Relaxed structures: I41md NbP(101) on I4/mcm CoSn2(101)

4 cells of NbP(101) on 3 of CoSn2(101), with [11-1] along [010]; the film is strained by +2.7% and −3.8% in the plane and +0.8% along its normal. The learned potential PET-MAD placed the film on the substrate, for up to three pairs of terminations. DFT then relaxed up to 6 Å on each side of the interface, with the rest of the substrate held and the rest of the film rigid, and the same atoms of each slab alone.

The interface (18 Co, 32 Nb, 32 P and 36 Sn atoms), relaxed in r2SCAN+rVV10:
118
Lattice="-3.7989 5.013 0 -8.0234 -10.0261 0 0 0 38.4" pbc="T T F"
Sn -8.045 -4.442 7.031
Sn -6.637 0.571 7.031
Sn -1.43 0.571 7.031
Sn -5.728 -6.743 7.514
Sn -4.319 -1.73 7.514
Sn -2.911 3.283 7.514
Co -10.637 -4.189 7.589
Co -5.43 -4.189 7.589
Co -4.021 0.824 7.589
Sn -8.253 -7.481 9.013
Sn -6.845 -2.468 9.013
Sn -5.437 2.545 9.013
Co -6.92 -5.228 9.491
Co -5.512 -0.215 9.491
Co -0.305 -0.215 9.491
Sn -9.491 -4.584 9.794
Sn -4.284 -4.584 9.794
Sn -2.876 0.429 9.794
Sn -5.702 -6.958 11.089
Sn -4.293 -1.945 11.089
Sn -2.885 3.068 11.089
Co -8.312 -6.297 11.485
Co -6.904 -1.284 11.485
Co -1.697 -1.284 11.485
Sn -8.365 -8.96 11.787
Sn -6.956 -3.946 11.787
Sn -5.548 1.067 11.787
Sn -4.439 -4.667 13.216
Sn -9.634 -4.638 13.179
Sn -2.978 0.314 13.16
Co -9.729 -7.308 13.471
Co -8.34 -2.312 13.529
Co -3.073 -2.405 13.557
Sn -7.136 -6.621 13.836
Sn -5.757 -1.756 13.85
Sn -4.242 3.379 13.844
Sn -5.438 0.893 14.982
Sn -8.499 -9.018 15.151
Sn -7.235 -4.014 15.39
Co -2.962 1.607 15.545
Co -4.751 -3.353 15.638
Co -9.816 -3.342 15.576
Sn -3.203 -1.238 15.899
Sn -9.822 -6.02 15.96
Sn -8.552 -1.055 15.951
Sn -4.346 3.041 17.248
Sn -7.401 -6.844 17.3
Sn -6.964 0.883 17.388
Co -4.3 0.414 17.494
Co -6.281 -4.362 17.891
Sn -5.703 -1.85 17.854
Sn -1.784 0.784 17.861
Co -11.122 -4.726 17.96
Sn -8.766 -3.374 18.063
P -10.583 -6.272 19.385
P -5.634 2.514 19.509
P -7.572 -5.19 19.557
P -4.742 -3.951 19.553
Nb -8.432 -7.511 19.91
Nb -5.434 -6.255 19.935
Nb -6.25 0.099 19.946
Nb -3.452 1.455 19.956
Nb -9.694 -4.387 20.697
Nb -6.764 -3.12 20.686
Nb -3.847 -1.815 20.684
Nb -0.81 -0.557 20.69
P -6.775 -7.258 21.759
P -7.585 -0.974 21.766
P -4.654 0.319 21.795
P -1.727 1.56 21.766
P -11.003 -5.417 22.584
P -8.034 -4.162 22.596
P -5.102 -2.912 22.575
P -2.152 -1.643 22.561
Nb -8.802 -6.529 23.098
Nb -5.84 -5.289 23.095
Nb -6.699 0.999 23.101
Nb -3.744 2.257 23.106
Nb -10.075 -3.475 23.917
Nb -7.119 -2.219 23.926
Nb -4.168 -0.966 23.912
Nb -1.212 0.288 23.912
P -7.147 -6.331 24.995
P -4.191 -5.078 24.995
P -5.034 1.189 24.995
P -2.079 2.442 24.995
P -11.372 -4.534 25.811
P -8.416 -3.281 25.811
P -5.461 -2.027 25.811
P -2.505 -0.774 25.811
Nb -9.174 -5.638 26.319
Nb -6.219 -4.385 26.319
Nb -3.263 -3.132 26.319
Nb -4.106 3.135 26.319
Nb -6.643 -7.607 27.143
Nb -7.486 -1.341 27.143
Nb -4.53 -0.087 27.143
Nb -1.575 1.166 27.143
P -10.473 -6.685 28.185
P -7.518 -5.432 28.185
P -4.562 -4.179 28.185
P -5.405 2.088 28.185
P -7.94 -8.671 29.078
P -8.783 -2.405 29.078
P -5.827 -1.151 29.078
P -2.872 0.102 29.078
Nb -9.523 -4.792 29.567
Nb -6.567 -3.539 29.567
Nb -3.612 -2.285 29.567
Nb -4.455 3.981 29.567
Nb -7.051 -6.631 30.221
Nb -7.895 -0.365 30.221
Nb -4.939 0.888 30.221
Nb -1.984 2.141 30.221
P -10.75 -5.954 31.453
P -7.795 -4.7 31.453
P -4.839 -3.447 31.453
P -1.883 -2.194 31.453

The strained slab of I41md NbP(101) alone (32 Nb and 32 P atoms), relaxed in r2SCAN+rVV10:
64
Lattice="-3.7989 5.013 0 -8.0234 -10.0261 0 0 0 25.6" pbc="T T F"
P -10.662 -6.256 6.815
P -7.707 -5.003 6.815
P -4.751 -3.75 6.815
P -5.595 2.517 6.815
Nb -8.479 -7.31 7.321
Nb -5.523 -6.056 7.321
Nb -6.367 0.21 7.321
Nb -3.411 1.463 7.321
Nb -9.74 -4.306 8.064
Nb -6.784 -3.053 8.064
Nb -3.829 -1.8 8.064
Nb -0.873 -0.546 8.064
P -6.801 -7.167 9.117
P -7.645 -0.9 9.117
P -4.689 0.353 9.117
P -1.734 1.606 9.117
P -11.035 -5.358 9.951
P -8.079 -4.105 9.951
P -5.123 -2.851 9.951
P -2.168 -1.598 9.951
Nb -8.831 -6.478 10.46
Nb -5.875 -5.225 10.46
Nb -6.718 1.041 10.46
Nb -3.763 2.295 10.46
Nb -10.107 -3.413 11.27
Nb -7.152 -2.16 11.27
Nb -4.196 -0.907 11.27
Nb -1.24 0.346 11.27
P -7.175 -6.278 12.356
P -4.219 -5.024 12.356
P -5.062 1.242 12.356
P -2.107 2.495 12.356
P -7.601 -9.493 13.172
P -8.444 -3.227 13.172
P -5.489 -1.974 13.172
P -2.533 -0.721 13.172
Nb -9.202 -5.585 13.68
Nb -6.247 -4.332 13.68
Nb -3.291 -3.078 13.68
Nb -4.134 3.188 13.68
Nb -6.671 -7.553 14.504
Nb -7.514 -1.287 14.504
Nb -4.558 -0.034 14.504
Nb -1.603 1.219 14.504
P -10.501 -6.632 15.546
P -7.546 -5.378 15.546
P -4.59 -4.125 15.546
P -5.433 2.141 15.546
P -7.968 -8.618 16.439
P -8.811 -2.351 16.439
P -5.856 -1.098 16.439
P -2.9 0.155 16.439
Nb -9.551 -4.739 16.927
Nb -6.595 -3.485 16.927
Nb -3.64 -2.232 16.927
Nb -4.483 4.034 16.927
Nb -7.08 -6.578 17.582
Nb -7.923 -0.312 17.582
Nb -4.967 0.941 17.582
Nb -2.012 2.195 17.582
P -10.778 -5.9 18.814
P -7.823 -4.647 18.814
P -4.867 -3.394 18.814
P -1.911 -2.14 18.814

The interface (18 Co, 32 Nb, 32 P and 36 Sn atoms), relaxed in r2SCAN+rVV10:
118
Lattice="-3.7989 5.013 0 -8.0234 -10.0261 0 0 0 38.4" pbc="T T F"
Sn -8.045 -4.442 7.253
Sn -6.637 0.571 7.253
Sn -1.43 0.571 7.253
Sn -5.728 -6.743 7.736
Sn -4.319 -1.73 7.736
Sn -2.911 3.283 7.736
Co -10.637 -4.189 7.811
Co -5.43 -4.189 7.811
Co -4.021 0.824 7.811
Sn -8.253 -7.481 9.235
Sn -6.845 -2.468 9.235
Sn -5.437 2.545 9.235
Co -6.92 -5.228 9.713
Co -5.512 -0.215 9.713
Co -0.305 -0.215 9.713
Sn -9.491 -4.584 10.016
Sn -4.284 -4.584 10.016
Sn -2.876 0.429 10.016
Sn -5.702 -6.958 11.311
Sn -4.293 -1.945 11.311
Sn -2.885 3.068 11.311
Co -8.312 -6.297 11.707
Co -6.904 -1.284 11.707
Co -1.697 -1.284 11.707
Sn -8.365 -8.96 12.009
Sn -6.956 -3.946 12.009
Sn -5.548 1.067 12.009
Sn -9.633 -4.665 13.43
Sn -4.436 -4.698 13.436
Sn -3.017 0.321 13.394
Co -9.703 -7.312 13.715
Co -3.087 -2.372 13.748
Co -8.335 -2.345 13.742
Sn -5.719 -1.726 14.047
Sn -7.106 -6.634 14.076
Sn -4.26 3.341 14.075
Sn -8.494 -9.026 15.339
Sn -5.662 0.935 15.337
Sn -7.188 -4.016 15.497
Co -3.023 1.637 15.697
Co -4.576 -3.435 15.809
Co -9.787 -3.339 15.808
Sn -3.1 -1.24 16.107
Sn -9.902 -6.03 16.264
Sn -8.527 -0.989 16.279
Sn -5.868 -1.675 17.333
Co -4.443 0.422 17.526
Sn -7.453 -6.864 17.566
Sn -4.351 3.051 17.784
Sn -1.942 0.886 17.929
Co -6.106 -4.277 18.013
Co -11.169 -4.43 18.054
Sn -3.243 -3.756 18.16
Sn -8.734 -3.554 18.184
P -7.381 -5.208 19.619
P -3.805 -0.163 19.56
P -9.668 -7.44 19.719
P -5.582 -2.758 19.652
P -10.792 -4.764 20.244
P -8.718 -2.257 20.388
P -4.766 2.826 20.391
P -6.747 0.281 20.551
Nb -7.452 -7.374 20.858
Nb -3.448 -2.291 20.884
Nb -1.464 0.27 20.851
Nb -5.395 -4.848 20.967
Nb -8.665 -4.388 21.71
Nb -6.64 -1.878 21.731
Nb -4.633 0.695 21.74
Nb -2.683 3.21 21.776
P -8.839 -8.271 22.783
P -6.825 -5.788 22.793
P -4.801 -3.257 22.823
P -2.805 -0.742 22.783
P -10.031 -5.296 23.641
P -8.033 -2.821 23.61
P -6.019 -0.298 23.632
P -4.024 2.221 23.659
Nb -6.712 -7.908 24.12
Nb -4.7 -5.411 24.126
Nb -2.695 -2.881 24.125
Nb -0.698 -0.37 24.126
Nb -9.908 -7.457 24.949
Nb -7.902 -4.95 24.949
Nb -5.896 -2.443 24.949
Nb -3.89 0.063 24.949
P -8.067 -8.876 26.024
P -6.062 -6.369 26.024
P -4.056 -3.863 26.024
P -2.05 -1.356 26.024
P -9.227 -5.949 26.851
P -7.221 -3.443 26.851
P -5.216 -0.936 26.851
P -3.21 1.57 26.851
Nb -9.714 -3.52 27.306
Nb -7.708 -1.013 27.306
Nb -5.702 1.493 27.306
Nb -3.696 4 27.306
Nb -9.139 -8.063 28.225
Nb -7.133 -5.557 28.225
Nb -5.128 -3.05 28.225
Nb -3.122 -0.544 28.225
P -11.062 -4.498 29.135
P -9.056 -1.991 29.135
P -7.051 0.515 29.135
P -5.045 3.022 29.135
P -8.511 -6.518 30.241
P -6.506 -4.011 30.241
P -4.5 -1.505 30.241
P -2.494 1.002 30.241
Nb -9.045 -4.049 30.497
Nb -7.039 -1.542 30.497
Nb -5.033 0.964 30.497
Nb -3.027 3.471 30.497
Nb -8.204 -8.814 31.194
Nb -6.198 -6.307 31.194
Nb -4.192 -3.801 31.194
Nb -2.187 -1.294 31.194

The strained slab of I41md NbP(101) alone (32 Nb and 32 P atoms), relaxed in r2SCAN+rVV10:
64
Lattice="-3.7989 5.013 0 -8.0234 -10.0261 0 0 0 25.6" pbc="T T F"
P -9.745 -7.603 7.015
P -7.739 -5.096 7.015
P -5.733 -2.59 7.015
P -3.727 -0.084 7.015
P -10.905 -4.669 7.805
P -8.899 -2.163 7.805
P -6.893 0.344 7.805
P -4.887 2.85 7.805
Nb -7.568 -7.272 8.283
Nb -5.562 -4.765 8.284
Nb -3.556 -2.259 8.283
Nb -1.55 0.248 8.283
Nb -8.771 -4.309 9.068
Nb -6.766 -1.803 9.068
Nb -4.76 0.704 9.068
Nb -2.754 3.21 9.068
P -8.938 -8.234 10.187
P -6.932 -5.727 10.187
P -4.926 -3.221 10.187
P -2.92 -0.714 10.187
P -10.132 -5.278 11.019
P -8.126 -2.772 11.019
P -6.12 -0.265 11.019
P -4.114 2.241 11.019
Nb -6.817 -7.865 11.528
Nb -4.811 -5.358 11.528
Nb -2.806 -2.851 11.528
Nb -0.8 -0.345 11.528
Nb -8.014 -4.908 12.348
Nb -6.008 -2.402 12.348
Nb -4.002 0.105 12.348
Nb -1.996 2.611 12.348
P -8.179 -8.834 13.424
P -6.173 -6.328 13.424
P -4.168 -3.821 13.424
P -2.162 -1.315 13.424
P -9.339 -5.907 14.25
P -7.333 -3.401 14.25
P -5.328 -0.894 14.25
P -3.322 1.612 14.25
Nb -9.826 -3.478 14.705
Nb -7.82 -0.971 14.705
Nb -5.814 1.535 14.705
Nb -3.808 4.042 14.705
Nb -9.251 -8.021 15.624
Nb -7.245 -5.515 15.624
Nb -5.239 -3.008 15.624
Nb -3.234 -0.502 15.624
P -11.174 -4.456 16.534
P -9.168 -1.95 16.534
P -7.162 0.557 16.534
P -5.157 3.064 16.534
P -8.623 -6.476 17.64
P -6.618 -3.97 17.64
P -4.612 -1.463 17.64
P -2.606 1.043 17.64
Nb -9.157 -4.007 17.896
Nb -7.151 -1.501 17.896
Nb -5.145 1.006 17.896
Nb -3.139 3.512 17.896
Nb -8.316 -8.772 18.593
Nb -6.31 -6.266 18.593
Nb -4.304 -3.759 18.593
Nb -2.299 -1.253 18.593
